Relaxed structures: amorphous In50Ga30Ge20 oxide

A learned potential made each cell by melting and quenching, and DFT then relaxed it at 0 K.

A cell of the glass, with its volume free (Ga11Ge8In19O61), relaxed in r2SCAN+rVV10:
99
Lattice="10.8571 0 0 0 10.8571 0 0 0 10.8571" pbc="T T T"
O 2.773 3.237 0.012
O 4.213 5.536 -0.001
Ga 10.602 0.371 0.143
O 1.518 5.734 0.1
O 6.588 8.978 0.186
O 1.49 10.702 0.155
In 5.733 6.99 0.329
O 8.115 2.815 0.505
In 10.576 6.634 0.718
In 6.215 2.216 0.854
In 3.003 1.126 0.968
Ga 8.395 4.539 0.97
O 10.286 4.542 1.105
Ga 3.56 4.433 1.319
O 0.415 8.298 1.635
O 5.007 0.856 1.683
In 2.492 8.454 1.778
O 8.697 7.096 1.914
O 4.604 7.872 1.884
O 10.175 0.296 1.997
In 5.449 9.735 2.032
O 5.009 3.538 2.076
O 1.502 2.171 2.247
In 9.432 9.164 2.19
O 3.043 10.317 2.503
O 2.584 4.966 2.734
O 7.536 9.71 2.8
O 8.136 4.546 2.861
Ge 0.264 1.224 3.132
O 7.362 1.581 3.187
In 0.773 4.081 3.214
Ge 8.761 6.138 3.374
O 10.099 2.602 3.57
O 10.558 5.914 3.576
O 2.135 7.472 3.657
O 5.62 6.175 3.92
Ge 7.161 0.048 4.048
In 4.907 2.949 4.045
Ga 8.277 2.998 4.008
O 9.997 8.441 4.208
O 5.481 10.385 4.222
Ga 2.771 0.009 4.263
In 3.561 6.03 4.348
O 0.922 0.278 4.399
Ge 0.519 7.344 4.383
O 3.508 1.607 4.804
O 8.156 6.472 4.92
O 6.657 3.186 5.077
O 1.15 4.151 5.268
O 3.961 4.277 5.318
Ge 6.392 6.539 5.441
O 3.03 9.519 5.467
O 8.121 10.728 5.508
O 8.897 3.645 5.693
O 0.948 7.021 6.03
O 6.763 8.225 5.995
In 4.977 9.398 6.116
In 2.626 2.938 6.229
O 4.601 6.966 6.15
In 8.882 8.592 6.197
Ge 7.384 3.708 6.692
O 10.591 9.637 6.706
In 10.601 3.773 6.775
O 6.614 5.344 6.844
In 1.693 8.79 6.938
O 0.848 2.041 6.996
O 5.694 0.074 7.232
Ga 7.568 0.35 7.27
O 9.181 6.833 7.293
Ga 0.102 0.431 7.446
O 6.921 2.239 7.607
O 9.243 1.043 7.874
Ge 4.524 7.038 7.917
O 3.646 2.919 8.043
O 3.765 8.633 7.977
O 8.51 4.129 8.215
O 1.689 10.521 8.17
Ga 10.674 6.53 8.313
O 7.864 9.538 8.276
O 0.466 4.74 8.455
O 3.417 5.759 8.477
In 5.034 1.421 8.647
O 1.212 7.627 8.69
In 7.813 6.081 8.779
O 5.921 7.036 8.97
In 8.471 2.329 9.353
Ga 4.03 4.097 9.451
Ga 2.629 9.951 9.627
O 9.574 6.628 9.834
Ga 2.445 6.768 9.796
O 5.502 3.067 9.93
O 3.936 0.326 10.039
O 7.049 0.731 9.971
Ge 7.663 9.907 9.985
O 10.506 2.007 10.147
In 0.73 3.792 10.36
O 3.005 8.355 10.581
O 9.258 9.904 10.82
O 7.241 5.573 10.853

A cell of the glass, with its volume free (Ga12Ge7In20O62), relaxed in r2SCAN+rVV10:
101
Lattice="10.831 0 0 0 10.831 0 0 0 10.831" pbc="T T T"
O 0.823 4.404 0.351
Ga 10.303 5.734 0.394
In 6.215 9.592 0.38
O 9.247 7.693 0.642
In 3.134 7.365 0.844
O 1.705 1.86 0.876
Ga 10.634 9.026 1.131
O 7.279 2.897 1.165
O 4.381 4.893 1.171
O 6.95 6.476 1.18
O 1.6 8.702 1.411
O 10.243 0.03 1.503
O 4.465 0.508 1.493
In 8.258 1.194 1.626
In 2.233 4.281 1.874
Ge 0.513 1.283 2.004
Ge 8.136 7.527 2.021
O 10.031 2.491 2.119
O 9.728 5.565 2.134
O 7.299 9.13 2.144
Ga 5.484 5.941 2.173
O 2.186 6.295 2.425
O 4.683 7.561 2.451
O 3.5 3.013 3.028
Ge 9.915 4.074 2.992
O 10.344 8.344 2.957
Ga 1.384 7.855 3.158
In 3.59 0.843 3.339
O 1.436 0.932 3.439
O 7.99 0.688 3.536
O 0.743 4.05 3.628
O 5.707 4.972 3.721
O 8.04 7.02 3.673
O 8.466 3.84 3.905
O 2.4 9.069 4.204
Ge 4.578 3.703 4.261
In 4.391 8.341 4.338
In 7.183 9.79 4.313
O 4.993 10.441 4.309
Ga 9.692 7.56 4.571
O 5.585 2.358 4.721
O 0.741 6.988 4.838
In 7.8 2.126 4.999
In 7.389 5.428 5.068
O 6.274 8.165 5.305
O 8.928 9.102 5.34
In 1.013 1.199 5.468
O 3.435 4.252 5.5
In 1.315 4.988 5.468
O 9.334 6.004 5.582
O 3.191 1.196 5.695
O 3.476 7.153 5.746
Ga 5.055 0.671 5.982
O 9.667 1.381 6.024
O 6.984 0.483 6.084
In 1.68 8.371 6.185
O 1 3.059 6.358
O 7.925 3.691 6.443
O 5.695 5.432 6.391
O 0.61 10.229 6.369
Ga 9.595 10.332 6.511
Ge 4.038 6.046 7.069
In 3.155 2.832 7.188
O 2.186 5.731 7.285
Ga 9.55 6.288 7.39
O 10.528 7.849 7.429
In 6.447 8.18 7.373
O 5.186 10.048 7.389
O 5.167 2.017 7.459
In 9.744 2.879 7.596
In 6.28 3.865 7.712
O 7.799 6.569 7.854
O 10.423 4.79 7.993
O 8.614 10.409 8.076
O 4.239 4.472 8.24
O 4.718 7.284 8.173
O 2.129 8.685 8.211
In 6.758 0.664 8.292
O 7.771 2.587 8.854
O 1.956 3.034 8.855
In 3.921 9.334 8.88
Ga 0.537 8.272 9.003
In 1.414 5.04 9.142
O 10.464 1.511 9.254
O 6.885 8.56 9.494
O 2.843 0.457 9.703
Ga 9.456 10.811 9.669
O 6.22 4.785 9.808
O 5.486 0.309 9.916
Ga 1.383 1.647 9.855
In 7.462 6.646 9.923
O 0.512 6.771 10.05
O 3.158 5.864 10.105
O 10.733 9.578 10.108
Ge 4.43 4.6 10.172
O 8.836 5.07 10.265
O 4.221 2.852 10.42
Ga 7.685 3.621 10.447
O 7.979 0.102 10.738
Ge 4.153 1.149 10.726
O 4.339 8.753 10.784

A cell of the glass, with its volume free (Ga11Ge8In19O61), relaxed in r2SCAN+rVV10:
99
Lattice="10.7104 0 0 0 10.7104 0 0 0 10.7104" pbc="T T T"
O 0.679 2.036 0.074
Ga 5.559 7.504 0.074
O 0.646 8.07 0.142
Ge 4.442 4.229 0.221
In 4.418 10.575 0.185
O 9.38 4.358 0.293
O 6.211 4.032 0.528
O 2.269 10.333 0.496
O 6.147 0.947 0.72
O 3.323 2.861 0.694
O 9.242 6.905 0.984
Ge 9.778 8.675 1.051
Ge 1.133 0.805 1.189
O 4.661 8.72 1.46
O 10.404 10.552 1.456
In 8.804 2.897 1.645
O 6.489 6.77 1.583
O 8.207 9.487 1.805
In 2.549 8.69 1.863
O 4.246 4.741 1.97
O 4.155 0.887 2.215
Ga 6.062 5.087 2.289
Ge 5.914 1.268 2.477
Ga 3.442 2.635 2.585
Ga 8.781 6.054 2.591
O 0.035 8.436 2.66
O 1.755 1.34 2.793
O 7.717 1.487 2.821
O 7.789 4.492 2.825
O 2.155 6.862 2.766
In 6.54 8.486 2.812
O 10.123 2.373 3.104
O 10.497 5.423 3.168
In 9.393 0.136 3.301
O 5.376 2.769 3.355
O 2.313 3.815 3.593
Ge 0.551 7.012 3.556
In 3.476 5.545 3.74
O 8.242 7.438 3.664
O 2.69 9.683 3.739
O 6.049 10.57 3.659
Ga 0.497 3.492 4.062
O 5.534 5.522 4.086
Ge 1.769 0.45 4.43
O 0.231 10.374 4.734
O 5.71 8.225 4.753
In 6.67 4.043 4.928
In 4.435 9.916 4.971
Ga 7.101 0.687 5.063
O 8.43 10.138 5.1
O 1.075 2.066 5.255
O 0.337 7.214 5.258
O 3.209 6.561 5.481
In 7.952 7.861 5.631
O 3.014 0.561 5.714
O 7.647 2.358 5.658
O 10.706 4.196 5.877
O 7.706 5.671 6.003
O 5.769 0.402 6.33
In 1.48 6.08 6.515
In 4.861 7.305 6.502
O 5.444 3.595 6.669
In 10.127 10.267 6.693
Ge 0.905 2.751 6.931
O 2.261 4.156 6.934
In 9.13 4.747 7.12
O 9.324 8.441 7.131
O 4.046 9.193 7.051
O 6.588 8.29 7.297
O 10.115 1.516 7.449
Ga 4.003 4.23 7.506
Ga 2.891 0.115 7.592
In 6.582 2.082 7.562
O 1.246 9.913 7.938
O 2.108 1.836 7.966
O 3.964 6.059 7.958
Ga 5.684 9.919 8.01
O 8.056 3.417 8.426
O 1.377 6.927 8.424
O 7.206 0.352 8.495
O 0.168 3.632 8.502
O 4.288 0.352 8.842
O 9.262 6.042 8.776
In 8.128 7.891 8.764
Ga 9.614 2.342 9.117
O 4.162 3.605 9.233
Ga 1.399 8.699 9.262
Ge 2.964 6.463 9.41
O 6.693 6.611 9.535
In 2.06 3.069 9.675
O 3.116 8.181 9.861
O 6.009 9.176 9.93
In 7.657 4.887 9.958
O 9.149 9.176 10.072
O 1.922 5.183 10.228
In 10.673 5.927 10.344
In 7.702 10.634 10.537
O 8.749 1.719 10.582
O 4.315 6.039 10.551

A cell of the glass, with its volume free (Ga12Ge8In18O61), relaxed in r2SCAN+rVV10:
99
Lattice="10.8572 0 0 0 10.8572 0 0 0 10.8572" pbc="T T T"
In 10.681 2.924 0.003
O 9.028 6.906 0.02
Ga 8.009 5.276 0.259
O 6.535 6.64 0.459
O 4.289 10.798 0.471
Ge 7.752 7.946 0.612
O 4.1 5.478 0.737
Ga 6.111 10.605 0.655
O 9.745 10.405 0.754
Ga 3.562 9.141 0.977
O 3.727 2.752 1.055
Ga 0.583 0.101 1.23
O 0.784 4.099 1.389
O 1.776 9.582 1.369
In 2.225 5.548 1.534
Ga 5.005 6.872 1.583
O 9.537 2.235 1.687
O 0.489 6.795 1.702
O 5.43 8.924 1.78
In 7.507 2.685 1.95
O 3.223 7.546 1.938
O 7.115 0.58 1.972
O 8.263 4.819 2.045
O 7.959 8.364 2.296
O 5.671 3.626 2.485
In 10.306 5.199 2.637
Ga 1.267 8.19 2.561
In 8.764 10.31 2.675
Ge 4.211 2.636 2.763
O 0.822 0.884 2.924
O 5.807 6.684 3.295
O 10.494 9.143 3.316
O 4.587 1.061 3.443
Ga 10.342 2.086 3.411
Ga 6.251 8.502 3.482
O 2.007 5.75 3.656
O 3.037 3.377 3.807
In 6.631 4.903 3.965
O 7.72 3.12 4.082
O 10.554 3.692 4.198
O 1.97 8.68 4.22
O 9.242 0.778 4.271
O 9.575 6.057 4.386
O 7.628 9.094 4.63
In 0.793 10.491 4.646
Ge 3.111 4.961 4.73
In 9.475 8.004 4.806
O 4.919 9.187 4.772
Ga 4.62 0.356 5.127
O 4.868 4.648 5.226
Ge 3.313 8.564 5.355
In 7.788 1.751 5.559
Ga 9.563 4.501 5.554
O 3.523 6.764 5.561
O 2.941 10.369 5.734
O 0.644 1.326 5.891
O 7.68 5.076 5.888
O 6.347 0.358 6.018
O 10.735 9.158 6.058
O 2.554 4.405 6.436
O 4.134 1.645 6.547
O 9.192 2.842 6.729
In 7.006 9.29 6.673
O 8.594 7.718 6.794
O 6.043 7.295 6.943
In 4.644 3.608 7.04
O 10.575 5.157 7.021
Ge 7.529 6.353 7.079
In 2.239 0.973 7.174
Ga 4.317 6.635 7.263
O 6.588 2.734 7.447
O 3.39 8.301 7.383
Ga 10.478 1.717 7.537
Ge 1.237 4.481 7.647
Ge 10.296 9.473 7.721
O 8.643 10.257 7.836
O 0.361 0.067 8.185
O 1.136 2.763 8.158
O 5.576 9.81 8.192
In 5.597 1.056 8.277
O 4.657 5.229 8.359
O 7.989 5.633 8.578
In 8.105 3.475 8.696
Ge 3.97 9.295 8.748
O 3.201 0.032 8.787
O 10.61 8.284 8.909
O 4.23 2.582 9.122
O 1.361 5.455 9.083
O 9.461 1.907 9.245
In 10.24 6.301 9.165
In 8.636 0.075 9.911
O 6.703 0.955 10.068
O 9.533 4.475 10.108
O 3.845 8.32 10.146
In 4.899 4.112 10.378
In 3.11 1.396 10.49
O 6.952 3.785 10.581
O 7.295 9.359 10.565
O 1.117 1.31 10.811

A cell of the glass, with its volume free (Ga12Ge7In20O62), relaxed in r2SCAN+rVV10:
101
Lattice="10.8394 0 0 0 10.8394 0 0 0 10.8394" pbc="T T T"
In 9.222 1.721 0.191
O 5.75 8.489 0.371
O 10.114 4.073 0.62
O 7.167 5.978 0.685
O 9.432 8.868 0.698
O 2.188 7.567 0.842
In 3.722 9.123 0.809
O 0.029 0.702 0.932
O 4.656 5.848 0.906
In 7.415 9.525 1.09
O 5.473 0.612 1.381
In 10.806 7.273 1.419
O 2.156 2.557 1.502
O 8.018 2.662 1.63
Ga 0.791 3.776 1.729
In 8.337 4.674 1.787
Ga 3.041 6.243 1.923
Ga 5.996 6.966 1.85
Ga 10.159 10.367 2.146
O 1.237 5.574 2.186
O 8.254 0.008 2.436
Ga 6.761 1.555 2.373
O 5.236 2.933 2.393
In 3.665 1.472 2.557
O 4.244 7.75 2.607
O 3.309 10.214 2.631
O 7.115 8.138 2.724
O 9.469 6.184 2.813
O 0.207 8.85 2.784
O 10.668 3.376 3.247
O 6.556 5.405 3.241
O 3.611 5.187 3.321
Ge 5.126 4.371 3.371
Ge 3.861 9.035 3.832
O 10.303 0.333 3.919
O 6.625 1.272 4.177
In 0.148 5.276 4.193
In 8.167 7.139 4.194
O 2.686 1.602 4.416
In 0.641 1.95 4.512
In 8.288 0.145 4.724
O 2.473 8.49 4.774
In 0.399 9.266 4.826
O 5.13 9.332 4.933
O 4.789 3.64 4.985
O 1.737 4.254 5.063
O 9.061 8.981 5.123
O 9.198 4.861 5.273
O 0.347 7.065 5.346
Ge 3.301 4.382 5.727
In 6.255 2.323 5.991
O 0.915 0.076 6.066
O 8.359 2.191 6.053
O 7.452 7.034 6.097
O 3.997 5.941 6.154
O 0.021 2.638 6.429
In 2.846 1 6.457
O 4.867 0.957 6.513
Ge 9.377 3.644 6.512
In 3.249 7.837 6.637
O 7.249 10.237 6.612
Ga 5.309 9.995 6.75
Ga 8.206 8.548 6.883
O 6.346 4.094 7.134
In 5.915 6.083 7.126
Ge 0.201 6.703 7.06
O 3.185 3.332 7.2
O 3.296 9.847 7.213
O 0.021 5.039 7.428
O 5.242 8.104 7.354
O 9.869 7.871 7.609
In 10.802 1.033 7.755
O 1.764 7.05 7.861
O 8.877 3.894 8.258
O 9.398 10.602 8.373
O 1.953 0.946 8.454
O 6.75 1.658 8.454
Ga 7.156 3.414 8.63
Ga 7.525 10.753 8.576
O 7.695 8.763 8.79
Ge 3.321 3.799 8.943
O 5.565 10.243 8.867
Ga 2.687 10.048 8.979
O 4.331 5.196 9.101
O 6.375 6.533 9.157
Ga 5.718 8.35 9.241
In 10.648 4.505 9.448
O 10.609 2.233 9.547
In 9.83 8.83 9.494
O 1.07 9.22 9.509
O 3.587 8.329 9.563
O 1.81 4.019 9.807
Ga 1.819 7.497 9.76
O 3.859 2.423 9.855
In 5.401 1.109 10.149
O 0.089 6.669 10.162
O 6.452 3.752 10.271
Ge 5.753 5.38 10.365
O 7.671 0.331 10.52
In 1.73 1.657 10.485
O 3.223 0.027 10.624

A cell of the glass, with its volume free (Ga11Ge8In19O61), relaxed in r2SCAN+rVV10:
99
Lattice="10.7805 0 0 0 10.7805 0 0 0 10.7805" pbc="T T T"
O 4.556 0.119 0.045
O 5.627 2.824 0.062
O 9.748 10.279 0.583
O 10.664 7.681 0.719
O 1.741 10.062 0.679
O 0.457 2.497 0.844
O 4.059 6.644 1.02
O 7.099 0.592 1.057
O 2.52 4.111 1.146
O 6.625 5.475 1.086
O 5.691 8.982 1.118
In 7.926 9.473 1.209
In 9.089 6.213 1.253
Ge 0.325 9.312 1.255
Ge 2.191 2.319 1.362
O 8.12 2.896 1.548
Ga 5.84 7.151 1.659
O 7.776 7.568 1.844
O 10.457 4.79 1.86
In 5.035 0.258 2.036
Ga 9.887 2.962 2.076
In 6.108 3.735 2.091
Ga 3.157 5.548 2.173
O 3.042 1.181 2.395
O 9.987 1.249 2.936
O 1.679 6.305 3.023
O 0.285 9.08 2.987
In 7.902 1.162 3.106
O 5.855 1.95 3.094
O 4.444 4.699 3.217
O 7.78 9.92 3.331
O 1.542 3.114 3.603
O 5.685 7.301 3.58
Ga 0.443 4.916 3.709
O 7.035 4.512 3.936
O 9.869 3.538 4.035
Ge 0.978 7.783 3.951
O 4.952 10.313 3.995
O 10.204 6.537 4.088
Ga 5.646 5.627 4.344
Ga 0.225 1.814 4.362
O 2.612 8.476 4.355
In 2.962 10.729 4.473
In 6.652 8.894 4.643
O 0.969 0.181 4.942
O 3.496 2.011 5.133
O 7.762 1.979 5.112
Ga 8.335 3.772 5.089
In 5.561 2.075 5.176
Ge 2.314 3.342 5.349
O 1.491 5.003 5.34
O 0.281 8.12 5.642
Ge 9.585 6.87 5.813
O 0.874 2.499 6.042
O 4.853 6.006 5.956
In 3.711 7.916 6.034
O 8.154 7.908 5.966
O 8.852 5.21 6.051
O 5.639 8.754 6.514
O 6.183 0.665 6.625
O 5.924 3.585 6.581
In 0.327 9.971 6.64
O 3.394 10.007 6.564
O 3.075 3.934 6.939
O 9.142 10.575 7.015
Ge 4.692 4.667 7.147
Ga 7.962 1.237 7.161
O 9.089 2.761 7.158
Ge 4.928 10.459 7.429
In 1.466 5.456 7.458
O 10.336 6.481 7.478
O 2.912 6.894 7.564
Ga 0.064 2.386 7.684
In 7.1 7.981 8.001
In 8.94 4.709 8.195
O 7.228 5.936 8.164
O 3.978 0.941 8.362
O 0.519 0.848 8.491
O 0.377 3.955 8.557
O 0.592 9.189 8.622
O 6 9.851 8.779
O 4.53 4.938 8.884
O 7.984 1.033 9.124
In 9.522 10.411 9.195
In 10.544 7.426 9.398
O 8.602 8.508 9.4
O 3.444 8.946 9.508
In 2.155 10.657 9.519
O 7.813 3.65 9.63
In 3.518 6.815 9.637
O 1.571 6.097 9.672
O 5.608 7.482 9.737
In 6.367 5.11 9.848
Ga 4.41 1.774 9.957
O 9.648 5.594 10.122
Ge 5.064 9.233 10.197
O 2.635 1.941 10.429
Ga 7.471 2.083 10.598
In 0.706 4.468 10.646
